Relaxed structures: Fm-3m Ir(111) on Fm-3m CoSi2(111)

7 cells of Ir(111) on 4 of CoSi2(111), with [3-1-2] along [10-1]; the film is strained by +4.7% and +4.7% in the plane and −2.1% along its normal. The learned potential PET-MAD placed the film on the substrate, for up to three pairs of terminations. DFT then relaxed up to 6 Å on each side of the interface, with the rest of the substrate held and the rest of the film rigid, and the same atoms of each slab alone.

The interface (Co16Ir42Si32), relaxed in r2SCAN+rVV10:
90
Lattice="7.5065 0 0 -3.7533 6.5009 0 0 0 38.4" pbc="T T F"
Si -0.005 2.168 7.632
Si 3.748 2.168 7.632
Si -1.882 5.418 7.632
Si 1.871 5.418 7.632
Co 1.873 3.248 8.249
Co 5.626 3.248 8.249
Co -0.004 6.499 8.249
Co 3.749 6.499 8.249
Si 1.873 1.083 9.026
Si 5.626 1.083 9.026
Si -0.004 4.333 9.026
Si 3.749 4.333 9.026
Si 3.75 0.002 10.549
Si 7.504 0.002 10.549
Si 1.874 3.252 10.549
Si 5.627 3.252 10.549
Co 1.87 1.084 11.322
Co 5.623 1.084 11.322
Co -0.007 4.334 11.322
Co 3.747 4.334 11.322
Si -0.003 2.168 12.089
Si 3.75 2.168 12.089
Si -1.88 5.418 12.089
Si 1.873 5.418 12.089
Si 1.871 1.087 13.622
Si 5.647 1.084 13.622
Si 0.005 4.316 13.622
Si 3.758 4.33 13.603
Co 0.003 2.164 14.427
Co 3.758 2.196 14.381
Co -1.902 5.399 14.379
Co 1.907 5.395 14.38
Si 0.003 6.497 15.01
Si 0.003 0.006 15.205
Si -1.868 3.241 15.208
Si 1.869 3.245 15.208
Si 3.747 2.209 16.635
Si -1.908 5.387 16.632
Si 1.918 5.4 16.633
Si 0.002 2.162 16.692
Co 3.754 0 17.206
Co 7.497 0.014 17.586
Co -1.852 3.249 17.592
Co 1.866 3.228 17.596
Si 1.995 0.898 18.137
Si 5.409 1.07 18.143
Si 0.098 4.533 18.138
Si 3.753 4.332 18.197
Ir 0.001 6.495 19.895
Ir 4.37 2.808 20.001
Ir 2.126 4.556 19.999
Ir -2.74 5.62 20
Ir 6.55 0.899 20.097
Ir 1.578 1.958 20.101
Ir -0.607 3.625 20.095
Ir 2.18 0.325 22.184
Ir 4.834 1.196 22.184
Ir 2.739 3.076 22.2
Ir -2.152 4.071 22.199
Ir 0.505 4.963 22.186
Ir 3.181 5.834 22.199
Ir 0 2.163 22.258
Ir 0.535 0.598 24.349
Ir 3.225 1.549 24.343
Ir -1.081 5.259 24.344
Ir 1.612 6.177 24.342
Ir 5.885 2.479 24.351
Ir 1.089 3.404 24.35
Ir 3.756 4.329 24.354
Ir 6.437 0.921 26.521
Ir 1.612 1.849 26.521
Ir 4.293 2.778 26.521
Ir -0.533 3.707 26.521
Ir 2.148 4.635 26.521
Ir -2.678 5.564 26.521
Ir 0.003 6.493 26.521
Ir 2.149 0.302 28.685
Ir 4.83 1.231 28.685
Ir 0.004 2.16 28.685
Ir 2.685 3.088 28.685
Ir -2.141 4.017 28.685
Ir 0.54 4.946 28.685
Ir 3.221 5.875 28.685
Ir 0.54 0.611 30.777
Ir 3.221 1.54 30.777
Ir 5.902 2.468 30.777
Ir 1.076 3.397 30.777
Ir 3.757 4.326 30.777
Ir -1.069 5.255 30.777
Ir 1.612 6.183 30.777

The strained slab of Fm-3m Ir(111) alone (Ir42), relaxed in r2SCAN+rVV10:
42
Lattice="7.5065 0 0 -3.7533 6.5009 0 0 0 24" pbc="T T F"
Ir 6.439 0.922 6.678
Ir 1.615 1.851 6.678
Ir 4.295 2.779 6.678
Ir -0.53 3.709 6.678
Ir 2.151 4.637 6.678
Ir -2.675 5.566 6.678
Ir 0.006 6.495 6.678
Ir 2.146 0.305 8.772
Ir 4.828 1.234 8.773
Ir 0.002 2.163 8.772
Ir 2.683 3.092 8.773
Ir -2.143 4.02 8.772
Ir 0.538 4.949 8.772
Ir 3.219 5.878 8.772
Ir 0.541 0.615 10.921
Ir 3.222 1.544 10.921
Ir 5.903 2.473 10.921
Ir 1.077 3.401 10.921
Ir 3.758 4.33 10.921
Ir -1.067 5.259 10.921
Ir 1.614 6.188 10.921
Ir 6.438 0.923 13.098
Ir 1.612 1.852 13.098
Ir 4.293 2.781 13.098
Ir -0.533 3.709 13.098
Ir 2.148 4.638 13.098
Ir -2.678 5.567 13.098
Ir 0.003 6.495 13.098
Ir 2.149 0.305 15.262
Ir 4.83 1.234 15.262
Ir 0.004 2.162 15.262
Ir 2.685 3.091 15.262
Ir -2.14 4.02 15.262
Ir 0.541 4.948 15.262
Ir 3.221 5.877 15.262
Ir 0.54 0.614 17.354
Ir 3.221 1.542 17.354
Ir 5.902 2.471 17.354
Ir 1.076 3.4 17.354
Ir 3.757 4.329 17.354
Ir -1.068 5.257 17.354
Ir 1.613 6.186 17.354
